Relaxed surfaces of HfTi2C3 (P-3m1)

Miller indices refer to the conventional cell with roughly a = 3.1 Å, c = 7.7 Å. A slab's termination, or an adsorbate's site, needn't be the most stable one. Unless it was free, the lattice is the bulk crystal's, which may come from another functional.

A (10-12) slab (12 C, 4 Hf and 8 Ti atoms), relaxed in r2SCAN:
24
Lattice="3.1437 0 0 0 9.4054 0 0 0 21.7596" pbc="T T F"
C 1.572 4.6 7.472
Hf 0 6.272 7.536
C 1.572 7.909 7.545
C 1.572 1.527 7.605
Ti 0 0.006 7.715
Ti 0 3.046 7.658
C 0 3.039 9.742
Ti 1.572 1.501 9.802
Hf 1.572 4.685 9.761
C 0 6.316 9.764
Ti 1.572 7.839 9.797
C 0 9.373 9.796
C 1.572 1.462 11.996
Hf 0 3.093 11.998
C 1.572 4.739 12.018
Ti 0 6.277 11.958
C 1.572 7.81 11.963
Ti 0 9.344 11.962
Ti 1.572 7.772 14.044
Ti 1.572 4.732 14.102
Hf 1.572 1.506 14.224
C 0 6.251 14.154
C 0 9.275 14.215
C 0 3.178 14.288

A (10-12) slab with H added as an adsorbate (24 C, 1 H, 8 Hf and 16 Ti atoms), relaxed in r2SCAN with the first 24 atoms held:
49
Lattice="6.2874 0 0 0 9.4054 0 0 0 21.7596" pbc="T T F"
C 1.572 4.6 6.222
C 4.716 4.6 6.222
Hf 0 6.272 6.286
Hf 3.144 6.272 6.286
C 1.572 7.909 6.295
C 4.716 7.909 6.295
C 1.572 1.527 6.355
C 4.716 1.527 6.355
Ti 0 3.046 6.408
Ti 3.144 3.046 6.408
Ti 0 0.006 6.465
Ti 3.144 0.006 6.465
C 0 3.039 8.492
C 3.144 3.039 8.492
Hf 1.572 4.685 8.511
Hf 4.716 4.685 8.511
C 0 6.316 8.514
C 3.144 6.316 8.514
Ti 1.572 7.839 8.547
Ti 4.716 7.839 8.547
C 0 9.373 8.546
C 3.144 9.373 8.546
Ti 1.572 1.501 8.552
Ti 4.716 1.501 8.552
Hf 3.144 3.089 10.743
Ti 0 6.282 10.703
Ti 3.144 6.287 10.691
C 1.573 7.81 10.713
C 4.714 7.81 10.713
Ti 0 9.342 10.707
Ti 3.144 9.334 10.699
C 1.567 1.464 10.759
C 4.72 1.464 10.759
Hf 0 3.097 10.76
C 1.57 4.737 10.776
C 4.717 4.737 10.776
Ti 1.61 4.766 12.828
Ti 4.677 4.766 12.828
Ti 1.566 7.768 12.789
Ti 4.722 7.768 12.789
C 3.144 6.248 12.897
C 0 6.26 12.903
Hf 1.595 1.465 12.958
Hf 4.693 1.465 12.958
C 3.144 3.177 13.035
C 0 9.268 12.966
C 3.144 9.265 12.968
C 0 3.174 13.08
H 0 3.359 14.182

A (10-12) slab (24 C, 8 Hf and 16 Ti atoms), relaxed in HSE06+D4 with the first 24 atoms held:
48
Lattice="6.2874 0 0 0 9.4054 0 0 0 21.7596" pbc="T T F"
C 1.572 4.6 6.222
C 4.716 4.6 6.222
Hf 0 6.272 6.286
Hf 3.144 6.272 6.286
C 1.572 7.909 6.295
C 4.716 7.909 6.295
C 1.572 1.527 6.355
C 4.716 1.527 6.355
Ti 0 3.046 6.408
Ti 3.144 3.046 6.408
Ti 0 0.006 6.465
Ti 3.144 0.006 6.465
C 0 3.039 8.492
C 3.144 3.039 8.492
Hf 1.572 4.685 8.511
Hf 4.716 4.685 8.511
C 0 6.316 8.514
C 3.144 6.316 8.514
Ti 1.572 7.839 8.547
Ti 4.716 7.839 8.547
C 0 9.373 8.546
C 3.144 9.373 8.546
Ti 1.572 1.501 8.552
Ti 4.716 1.501 8.552
C 1.572 1.456 10.713
C 4.716 1.456 10.713
Hf 0 3.094 10.727
Hf 3.144 3.094 10.727
C 1.572 4.747 10.75
C 4.716 4.747 10.75
Ti 0 6.278 10.681
Ti 3.144 6.278 10.681
C 1.572 7.811 10.682
C 4.716 7.811 10.682
Ti 0 9.345 10.686
Ti 3.144 9.345 10.686
Ti 1.572 7.772 12.743
Ti 4.716 7.772 12.743
Ti 1.572 4.737 12.81
Ti 4.716 4.737 12.81
C 0 6.255 12.848
C 3.144 6.255 12.848
Hf 1.572 1.504 12.936
Hf 4.716 1.504 12.936
C 0 9.267 12.904
C 3.144 9.267 12.904
C 0 3.188 12.998
C 3.144 3.188 12.998

A (10-12) slab with H added as an adsorbate (24 C, 1 H, 8 Hf and 16 Ti atoms), relaxed in HSE06+D4 with the first 24 atoms held:
49
Lattice="6.2874 0 0 0 9.4054 0 0 0 21.7596" pbc="T T F"
C 1.572 4.6 6.222
C 4.716 4.6 6.222
Hf 0 6.272 6.286
Hf 3.144 6.272 6.286
C 1.572 7.909 6.295
C 4.716 7.909 6.295
C 1.572 1.527 6.355
C 4.716 1.527 6.355
Ti 0 3.046 6.408
Ti 3.144 3.046 6.408
Ti 0 0.006 6.465
Ti 3.144 0.006 6.465
C 0 3.039 8.492
C 3.144 3.039 8.492
Hf 1.572 4.685 8.511
Hf 4.716 4.685 8.511
C 0 6.316 8.514
C 3.144 6.316 8.514
Ti 1.572 7.839 8.547
Ti 4.716 7.839 8.547
C 0 9.373 8.546
C 3.144 9.373 8.546
Ti 1.572 1.501 8.552
Ti 4.716 1.501 8.552
C 1.567 1.458 10.725
C 4.72 1.458 10.725
Hf 0 3.098 10.742
Hf 3.144 3.091 10.722
Ti 0 6.284 10.675
Ti 3.144 6.29 10.662
C 1.574 7.81 10.681
C 4.714 7.81 10.681
Ti 0 9.343 10.677
Ti 3.144 9.335 10.671
C 1.57 4.745 10.758
C 4.717 4.745 10.758
Ti 1.564 7.769 12.736
Ti 4.724 7.769 12.736
Ti 1.613 4.773 12.787
Ti 4.674 4.773 12.787
C 0 6.268 12.849
C 3.144 6.251 12.843
Hf 1.595 1.462 12.918
Hf 4.693 1.462 12.918
C 0 9.26 12.909
C 3.144 9.259 12.91
C 0 3.185 13.043
C 3.144 3.19 12.998
H 0 3.348 14.147
